Relaxed surfaces of Mo3Ir (Pm-3n)

Miller indices refer to the conventional cell with roughly a = 5.0 Å. A slab's termination, or an adsorbate's site, needn't be the most stable one. Unless it was free, the lattice is the bulk crystal's, which may come from another functional.

A (100) slab (6 Ir and 18 Mo atoms), relaxed in r2SCAN with the first 8 atoms held:
24
Lattice="4.9671 0 0 0 4.9671 0 0 0 28.2395" pbc="T T F"
Mo 0 2.484 12.257
Ir 0 0 13.499
Mo 2.484 1.242 13.499
Mo 2.484 3.725 13.499
Mo 0 2.484 14.741
Mo 1.242 0 15.982
Mo 3.725 0 15.982
Ir 2.484 2.484 15.982
Mo 0 2.484 7.445
Ir 0 0 8.431
Mo 2.484 1.224 8.603
Mo 2.484 3.743 8.603
Mo 0 2.484 9.756
Mo 1.234 0 11.018
Mo 3.733 0 11.018
Ir 2.484 2.484 10.965
Mo 0 2.484 17.297
Mo 2.484 1.223 18.417
Mo 2.484 3.744 18.417
Ir 0 0 18.492
Mo 0 2.484 19.9
Mo 1.216 0 20.793
Mo 3.751 0 20.793
Ir 2.484 2.484 20.805

A (100) slab (12 Ir and 36 Mo atoms), relaxed in r2SCAN:
48
Lattice="7.0245 0 0 0 7.0245 0 0 0 29.4813" pbc="T T F"
Mo 1.756 1.756 7.479
Ir 0.048 0.048 8.561
Ir 3.464 3.464 8.561
Mo 4.447 0.825 8.652
Mo 6.09 2.687 8.652
Mo 0.825 4.447 8.652
Mo 2.687 6.09 8.652
Mo 5.268 5.268 9.577
Mo 1.756 1.756 9.775
Mo 6.177 0.918 11.049
Mo 4.36 2.595 11.049
Ir 6.988 3.549 10.996
Mo 2.595 4.36 11.049
Mo 0.918 6.177 11.049
Ir 3.549 6.988 10.996
Mo 5.268 5.268 12.163
Mo 1.756 1.756 12.314
Mo 4.38 0.876 13.509
Mo 6.157 2.636 13.509
Ir 3.545 3.545 13.478
Mo 0.876 4.38 13.509
Mo 2.636 6.157 13.509
Ir 6.991 6.991 13.478
Mo 5.268 5.268 14.729
Mo 1.756 1.756 14.752
Ir 3.479 0.033 16.004
Mo 6.148 0.868 15.973
Mo 4.389 2.644 15.973
Ir 0.033 3.479 16.004
Mo 2.644 4.389 15.973
Mo 0.868 6.148 15.973
Mo 5.268 5.268 17.168
Mo 1.756 1.756 17.318
Mo 4.43 0.848 18.432
Mo 6.107 2.665 18.432
Mo 0.848 4.43 18.432
Mo 2.665 6.107 18.432
Ir 0.037 0.037 18.486
Ir 3.476 3.476 18.486
Mo 5.268 5.268 19.707
Mo 1.756 1.756 19.904
Mo 6.2 0.935 20.83
Mo 4.337 2.578 20.83
Mo 2.578 4.337 20.83
Mo 0.935 6.2 20.83
Ir 6.976 3.561 20.921
Ir 3.561 6.976 20.921
Mo 5.268 5.268 22.002

A (210) slab (20 Ir and 60 Mo atoms), relaxed in r2SCAN:
80
Lattice="4.9671 0 0 0 22.2136 0 0 0 25.6868" pbc="T T F"
Ir 0 22.085 7.687
Mo 0 4.517 8.016
Mo 0 15.569 8.085
Mo 2.484 0.67 8.25
Ir 2.484 3.341 8.388
Ir 2.484 14.398 8.412
Mo 2.484 6.036 8.511
Mo 2.484 11.664 8.489
Mo 2.484 17.064 8.503
Mo 1.281 19.926 8.579
Mo 3.686 19.926 8.579
Mo 1.258 8.888 8.658
Mo 3.709 8.888 8.658
Mo 0 2.332 8.896
Mo 0 13.369 9.022
Ir 0 6.719 9.309
Ir 0 17.793 9.309
Mo 0 11.104 9.93
Mo 0 0.087 10.166
Mo 2.484 1.657 10.518
Ir 2.484 21.177 10.53
Mo 1.246 4.465 10.635
Mo 3.721 4.465 10.635
Mo 2.484 7.246 10.633
Mo 2.484 12.786 10.601
Mo 2.484 18.281 10.618
Ir 2.484 10.06 10.711
Mo 1.234 15.522 10.671
Mo 3.733 15.522 10.671
Mo 0 20.006 11.13
Mo 0 8.957 11.259
Ir 0 2.271 11.695
Ir 0 13.253 11.78
Mo 0 6.609 12.144
Mo 0 17.759 12.227
Mo 2.484 2.835 12.782
Ir 2.484 5.553 12.843
Mo 1.243 11.122 12.848
Mo 3.724 11.122 12.848
Ir 2.484 16.66 12.843
Mo 2.484 19.436 12.803
Mo 1.243 22.199 12.839
Mo 3.724 22.199 12.839
Mo 2.484 8.272 12.904
Mo 2.484 13.885 12.883
Mo 0 4.498 13.542
Mo 0 15.562 13.46
Ir 0 20.067 13.907
Ir 0 8.836 13.992
Mo 0 2.15 14.428
Mo 0 13.315 14.557
Ir 2.484 1.046 14.976
Mo 1.234 17.798 15.016
Mo 3.733 17.798 15.016
Mo 2.484 3.861 15.054
Mo 1.246 6.642 15.052
Mo 3.721 6.642 15.052
Mo 2.484 15.04 15.069
Mo 2.484 20.534 15.086
Mo 2.484 9.45 15.169
Ir 2.484 12.144 15.157
Mo 0 11.019 15.521
Mo 0 0.002 15.757
Ir 0 4.388 16.378
Ir 0 15.527 16.378
Mo 0 19.952 16.664
Mo 0 8.775 16.791
Mo 1.258 2.218 17.029
Mo 3.709 2.218 17.029
Mo 1.281 13.395 17.108
Mo 3.686 13.395 17.108
Mo 2.484 5.071 17.176
Mo 2.484 16.256 17.183
Mo 2.484 21.656 17.197
Ir 2.484 7.765 17.298
Ir 2.484 18.922 17.275
Mo 2.484 10.437 17.437
Mo 0 17.751 17.602
Mo 0 6.59 17.671
Ir 0 11.235 17.999

A (111) slab (16 Ir and 48 Mo atoms), relaxed in r2SCAN:
64
Lattice="7.0245 0 0 0 12.1669 0 0 0 26.051" pbc="T T F"
Ir 7.007 12.163 7.571
Mo 1.043 9.596 8.141
Mo 1.681 2.228 8.212
Mo 0.655 6.626 8.197
Mo 4.227 0.26 8.26
Mo 4.655 3.441 8.32
Mo 5.253 8.379 8.265
Ir 0.109 4.159 8.758
Ir 3.408 10.026 8.811
Mo 1.782 0.044 9.331
Mo 6.06 1.547 9.347
Mo 2.75 4.603 9.34
Mo 5.274 6.196 9.39
Mo 2.585 7.419 9.354
Mo 6.167 10.558 9.36
Ir 3.454 2.014 10.173
Ir 0.076 8.163 10.205
Mo 5.268 4.063 10.811
Mo 0.861 2.476 10.911
Mo 0.917 5.512 10.909
Mo 4.367 8.593 10.871
Mo 4.407 11.683 10.876
Mo 1.713 10.202 10.98
Ir 6.982 0.003 11.509
Ir 3.55 6.046 11.624
Mo 1.819 8.055 12.244
Mo 2.644 0.499 12.326
Mo 5.256 2.063 12.332
Mo 2.645 3.548 12.277
Mo 6.132 6.624 12.258
Mo 6.112 9.631 12.335
Ir 7.018 4.097 13.012
Ir 3.519 10.098 13.039
Mo 0.868 1.529 13.726
Mo 4.425 4.564 13.716
Mo 5.281 12.132 13.719
Mo 1.694 6.14 13.807
Mo 4.405 7.57 13.793
Mo 0.867 10.647 13.774
Ir 6.987 8.148 14.427
Ir 3.554 2.025 14.542
Mo 1.8 3.993 15.071
Mo 2.595 8.682 15.142
Mo 2.652 11.719 15.14
Mo 6.13 2.512 15.175
Mo 6.17 5.601 15.18
Mo 5.269 10.132 15.24
Ir 3.436 6.031 15.846
Ir 0.058 0.014 15.879
Mo 4.477 0.481 16.704
Mo 1.73 1.984 16.72
Mo 4.369 3.636 16.691
Mo 0.927 6.775 16.697
Mo 5.263 7.999 16.661
Mo 0.762 9.592 16.711
Ir 0.104 4.168 17.24
Ir 3.403 10.036 17.293
Mo 5.882 10.753 17.731
Mo 6.309 1.768 17.791
Mo 5.284 5.816 17.786
Mo 1.831 11.967 17.839
Mo 2.47 4.599 17.91
Mo 2.857 7.569 17.854
Ir 3.529 2.032 18.48

A (211) slab (12 Ir and 36 Mo atoms), relaxed in r2SCAN:
48
Lattice="7.0245 0 0 0 8.6033 0 0 0 25.733" pbc="T T F"
Mo 1.1 2.166 7.654
Mo 5.925 6.467 7.654
Ir 3.598 1.316 7.902
Mo 5.182 3.359 7.901
Ir 3.427 5.618 7.902
Mo 1.842 7.661 7.901
Mo 6.271 0.762 8.291
Mo 0.754 5.063 8.291
Mo 2.577 3.618 9.284
Mo 4.447 7.92 9.284
Mo 1.716 0.734 9.746
Mo 5.308 5.036 9.746
Ir 6.955 2.904 9.903
Ir 0.07 7.206 9.903
Mo 4.367 2.174 10.343
Mo 2.657 6.475 10.343
Mo 6.151 0.717 11.333
Mo 0.873 5.019 11.333
Ir 3.515 4.25 11.772
Ir 3.509 8.552 11.772
Mo 1.755 2.06 11.918
Mo 5.27 6.362 11.918
Mo 6.149 3.604 12.412
Mo 0.876 7.905 12.412
Mo 4.388 2.132 13.321
Mo 2.636 6.433 13.321
Mo 1.757 3.675 13.814
Mo 5.267 7.977 13.814
Ir 7.022 1.485 13.961
Ir 0.003 5.787 13.961
Mo 2.639 0.717 14.4
Mo 4.386 5.019 14.4
Mo 6.17 3.562 15.39
Mo 0.855 7.863 15.39
Ir 3.582 2.832 15.83
Ir 3.443 7.133 15.83
Mo 5.228 0.7 15.987
Mo 1.796 5.001 15.987
Mo 0.935 2.118 16.449
Mo 6.089 6.419 16.449
Mo 2.759 0.672 17.442
Mo 4.266 4.974 17.442
Ir 0.086 0.118 17.831
Mo 5.355 2.376 17.832
Ir 6.939 4.419 17.831
Mo 1.67 6.678 17.832
Mo 2.413 3.57 18.079
Mo 4.612 7.871 18.079

A (110) slab (12 Ir and 36 Mo atoms), relaxed in r2SCAN:
48
Lattice="4.9671 0 0 0 14.0491 0 0 0 25.1168" pbc="T T F"
Mo 1.243 12.288 7.551
Mo 3.724 12.288 7.551
Mo 0 0.884 8.242
Mo 2.484 9.665 8.221
Mo 0 8.007 8.398
Mo 2.484 2.509 8.458
Ir 2.484 0.006 8.894
Ir 0 10.505 8.884
Ir 0 3.46 9.121
Ir 2.484 7.122 9.098
Mo 2.484 4.524 9.815
Mo 0 6.124 9.898
Mo 2.484 11.336 9.949
Mo 0 13.227 9.938
Mo 1.237 8.77 10.85
Mo 3.73 8.77 10.85
Mo 1.244 1.775 10.853
Mo 3.723 1.775 10.853
Mo 0 11.335 11.621
Mo 2.484 13.247 11.623
Mo 0 4.374 11.657
Mo 2.484 6.082 11.712
Ir 2.484 3.475 12.523
Ir 0 0 12.558
Ir 0 7.025 12.558
Ir 2.484 10.574 12.594
Mo 2.484 7.967 13.405
Mo 2.484 0.802 13.494
Mo 0 2.714 13.496
Mo 0 9.675 13.46
Mo 1.237 5.279 14.267
Mo 3.73 5.279 14.267
Mo 1.244 12.274 14.264
Mo 3.723 12.274 14.264
Mo 0 0.822 15.179
Mo 2.484 2.713 15.168
Mo 0 7.925 15.218
Mo 2.484 9.525 15.302
Ir 2.484 6.927 16.019
Ir 0 10.589 15.995
Ir 0 3.544 16.233
Ir 2.484 14.043 16.223
Mo 0 6.042 16.718
Mo 2.484 11.54 16.659
Mo 2.484 4.384 16.896
Mo 0 13.165 16.875
Mo 1.243 1.761 17.566
Mo 3.724 1.761 17.566

A (310) slab (28 Ir and 84 Mo atoms), relaxed in r2SCAN:
112
Lattice="4.9671 0 0 0 31.4147 0 0 0 25.5752" pbc="T T F"
Mo 1.254 29.034 7.66
Mo 3.713 29.034 7.66
Mo 2.484 0.346 7.84
Mo 2.484 16.328 7.75
Mo 0 4.206 7.904
Mo 0 20.133 7.875
Ir 2.484 18.99 8.038
Ir 2.484 3.009 8.116
Ir 0 10.7 8.287
Mo 2.484 5.639 8.529
Mo 0 17.824 8.484
Mo 2.484 21.591 8.548
Ir 0 26.714 8.51
Mo 0 1.926 8.603
Mo 1.283 8.465 8.927
Mo 3.685 8.465 8.927
Mo 2.484 11.511 8.96
Mo 1.265 24.419 9.129
Mo 3.702 24.419 9.129
Mo 0 15.442 9.222
Mo 0 30.97 9.219
Mo 2.484 27.124 9.304
Ir 0 6.251 9.402
Ir 2.484 14.177 9.365
Ir 0 22.138 9.475
Mo 0 13.053 9.784
Ir 2.484 29.821 9.832
Mo 2.484 16.989 9.958
Mo 2.484 1.107 10.11
Mo 1.245 19.679 10.444
Mo 3.722 19.679 10.444
Mo 0 28.762 10.38
Mo 1.238 3.841 10.498
Mo 3.729 3.841 10.498
Mo 0 10.621 10.741
Mo 2.484 6.604 10.768
Mo 2.484 22.397 10.853
Ir 2.484 9.495 11.008
Mo 0 26.375 11.106
Ir 0 17.329 11.171
Ir 0 1.481 11.326
Mo 2.484 12.187 11.316
Ir 2.484 25.218 11.356
Mo 0 8.24 11.483
Mo 0 23.985 11.703
Mo 1.249 14.942 11.799
Mo 3.718 14.942 11.799
Mo 2.484 27.902 11.788
Mo 1.245 30.647 12.155
Mo 3.722 30.647 12.155
Mo 0 5.869 12.279
Mo 0 21.573 12.297
Mo 2.484 17.72 12.382
Mo 2.484 1.965 12.5
Ir 0 12.567 12.491
Ir 2.484 4.712 12.788
Ir 2.484 20.42 12.788
Mo 2.484 7.46 13.075
Ir 0 28.272 13.084
Mo 2.484 23.119 13.193
Mo 0 3.555 13.296
Mo 0 19.266 13.278
Mo 1.245 10.192 13.421
Mo 3.722 10.192 13.421
Mo 2.484 12.937 13.787
Mo 1.249 25.897 13.776
Mo 3.718 25.897 13.776
Mo 0 16.854 13.873
Mo 0 1.185 14.092
Ir 0 7.943 14.249
Ir 2.484 15.621 14.219
Mo 2.484 28.652 14.259
Ir 0 23.51 14.405
Mo 0 14.464 14.469
Ir 2.484 31.344 14.567
Mo 2.484 18.442 14.722
Mo 2.484 2.82 14.807
Mo 0 30.218 14.834
Mo 1.238 5.583 15.077
Mo 3.729 5.583 15.077
Mo 1.245 21.161 15.131
Mo 3.722 21.161 15.131
Mo 0 12.077 15.195
Mo 2.484 8.317 15.465
Mo 2.484 23.85 15.617
Ir 2.484 11.018 15.743
Mo 0 27.787 15.791
Ir 0 18.702 16.1
Ir 0 3.174 16.174
Ir 2.484 26.662 16.21
Mo 2.484 13.715 16.271
Mo 0 9.869 16.357
Mo 1.265 16.42 16.446
Mo 3.702 16.42 16.446
Mo 0 25.398 16.353
Mo 1.283 0.96 16.648
Mo 3.685 0.96 16.648
Mo 2.484 29.328 16.616
Mo 2.484 3.786 17.046
Mo 0 7.498 16.972
Mo 2.484 19.248 17.027
Ir 0 14.125 17.065
Mo 0 23.015 17.091
Ir 0 30.139 17.288
Ir 2.484 6.416 17.46
Ir 2.484 21.849 17.537
Mo 0 5.218 17.671
Mo 2.484 9.078 17.735
Mo 0 20.706 17.7
Mo 2.484 24.511 17.825
Mo 1.254 11.805 17.915
Mo 3.713 11.805 17.915

A (321) slab (16 Ir and 48 Mo atoms), relaxed in r2SCAN:
64
Lattice="8.6033 0 0 2.8678 10.7302 0 0 0 24.5364" pbc="T T F"
Mo 3.57 8.729 7.453
Mo 5.076 5.768 7.72
Mo 9.399 7.248 7.832
Ir 9.853 9.873 7.79
Mo 7.96 1.648 7.859
Ir 5.765 10.092 7.866
Mo 4.923 0.995 7.983
Mo 3.592 3.713 8.138
Mo 9.174 4.232 8.614
Mo 2.193 1.792 8.663
Mo 6.524 3.343 8.793
Ir 7.286 6.126 8.836
Ir 2.77 6.164 8.767
Mo 7.846 8.732 8.978
Mo 4.974 7.842 9.187
Mo 3.596 10.578 9.285
Mo 6.444 0.624 9.938
Mo 10.781 8.652 10.073
Mo 5.081 4.972 10.229
Ir 4.299 2.278 10.271
Ir 8.624 2.319 10.366
Mo 6.547 10.324 10.402
Mo 2.153 4.092 10.534
Mo 9.362 6.705 10.662
Mo 7.859 4.794 11.208
Mo 6.442 7.392 11.258
Mo 3.538 6.515 11.514
Mo 2.161 1.173 11.581
Ir 4.349 9.23 11.57
Ir 8.594 9.188 11.562
Mo 6.413 2.879 11.866
Mo 7.884 0.151 11.968
Mo 3.587 3.681 12.568
Mo 5.058 0.953 12.67
Mo 9.31 2.659 12.956
Ir 9.989 5.332 12.967
Ir 5.745 5.374 12.974
Mo 2.198 8.047 13.023
Mo 7.897 7.171 13.278
Mo 6.479 9.768 13.328
Mo 4.976 7.857 13.874
Mo 3.582 10.471 14.003
Mo 7.792 4.238 14.135
Ir 2.848 1.514 14.17
Ir 7.172 1.554 14.265
Mo 9.258 9.59 14.307
Mo 3.557 5.911 14.463
Mo 5.027 3.208 14.598
Mo 2.14 3.984 15.251
Mo 9.365 6.721 15.349
Mo 6.493 5.83 15.558
Mo 4.947 0.489 15.743
Ir 7.053 8.436 15.7
Ir 2.966 8.398 15.769
Mo 0.675 2.04 15.874
Mo 5.165 10.331 15.922
Mo 7.879 0.12 16.398
Mo 6.548 2.837 16.553
Mo 3.511 2.184 16.678
Ir 8.573 4.47 16.671
Ir 4.485 4.69 16.747
Mo 4.94 7.314 16.705
Mo 9.263 8.794 16.816
Mo 2.165 5.834 17.083

A (221) slab (28 Ir and 84 Mo atoms), relaxed in r2SCAN:
112
Lattice="11.1068 0 0 -4.4427 13.3281 0 0 0 26.1699" pbc="T T F"
Mo 7.091 1.208 7.527
Mo 1.805 1.265 7.464
Ir 4.451 1.621 7.542
Mo -1.309 5.018 8.137
Mo -3.457 11.817 8.071
Mo 10.161 0.732 8.201
Mo 3.307 4.034 8.178
Ir 3.532 12.295 8.237
Ir 5.46 5.568 8.348
Mo 7.446 7.284 8.292
Mo 1.348 10.873 8.391
Mo -1.2 12.567 8.558
Mo 1.059 5.873 8.687
Mo 0.692 2.934 8.759
Ir 8.835 2.823 8.882
Mo 6.206 3.01 8.913
Mo -1.456 9.558 9.043
Ir 6.787 9.588 8.998
Mo 4.189 9.576 9.073
Mo 1.084 13.299 9.315
Mo 3.237 6.647 9.445
Ir -1.119 7.089 9.593
Mo 7.779 5.368 9.701
Mo 1.13 8.72 9.656
Mo 5.584 12.074 9.697
Mo 3.292 2.111 9.787
Ir 1.16 0.428 9.892
Mo 5.491 7.371 10.229
Mo 7.715 0.722 10.307
Mo -0.553 4.366 10.539
Mo 2.766 11.03 10.545
Mo 4.959 4.346 10.65
Ir 2.179 4.414 10.604
Mo -2.744 11.112 10.565
Ir -0.016 11.131 10.65
Mo 10.013 1.496 10.971
Mo 7.775 8.124 11.042
Ir 5.525 1.831 11.331
Mo 7.799 3.535 11.444
Mo 1.045 6.911 11.427
Ir 3.293 8.546 11.409
Mo 5.553 10.197 11.425
Mo 3.382 0.2 11.47
Mo -1.101 8.9 11.791
Mo 1.093 2.231 11.901
Ir 6.67 5.932 12.216
Mo -1.63 5.954 12.193
Ir 4.533 12.553 12.195
Mo 3.851 5.933 12.265
Mo -3.858 12.583 12.312
Mo 1.756 12.594 12.288
Mo 1.095 9.636 12.678
Mo 3.314 2.985 12.756
Mo 7.786 1.639 13.074
Ir -1.111 3.332 13.085
Mo 1.099 5.025 13.096
Mo 5.533 8.337 13.067
Ir -3.332 9.996 13.085
Mo -1.09 11.655 13.102
Mo 5.572 3.679 13.414
Mo 3.348 10.356 13.492
Mo 5.034 0.731 13.904
Mo 2.687 7.398 13.882
Mo 8.301 7.409 13.858
Ir 2.216 0.732 13.954
Mo 10.515 0.71 13.977
Ir -0.09 7.439 13.975
Mo 7.792 4.433 14.269
Mo 5.544 11.092 14.379
Mo 1.086 3.129 14.726
Mo 5.503 6.464 14.7
Mo -1.111 9.795 14.745
Mo 3.398 13.081 14.743
Ir 3.361 4.834 14.839
Ir 1.15 11.446 14.761
Mo -3.332 11.869 15.128
Mo -1.127 5.168 15.199
Mo 3.926 2.318 15.52
Ir 4.459 8.861 15.52
Ir 6.707 2.25 15.566
Mo 9.439 2.298 15.631
Mo 7.187 8.881 15.605
Mo 1.677 8.962 15.625
Mo 1.171 5.942 15.863
Mo -1.049 12.621 15.941
Ir 7.726 6.236 16.277
Mo 5.594 4.553 16.383
Mo 1.106 1.296 16.469
Mo -1.142 7.918 16.472
Mo 3.312 11.272 16.514
Ir 5.562 12.903 16.577
Mo 5.648 0.017 16.725
Mo 3.359 6.693 16.855
Mo 0.254 10.416 17.097
Mo 5.898 10.435 17.127
Ir -2.344 10.405 17.172
Mo 2.679 3.654 17.257
Ir 0.051 3.841 17.288
Mo 8.194 3.73 17.411
Mo 7.826 0.791 17.483
Mo 5.643 7.425 17.612
Ir 3.426 1.096 17.822
Mo 3.094 9.12 17.779
Ir 0.91 7.697 17.933
Mo -3.004 12.708 17.878
Mo 10.194 1.646 18.033
Mo 5.578 2.63 17.991
Mo -1.276 5.932 17.969
Mo 7.9 8.175 18.099
Ir 4.435 5.043 18.628
Mo 1.795 5.456 18.643
Mo 7.08 5.399 18.706
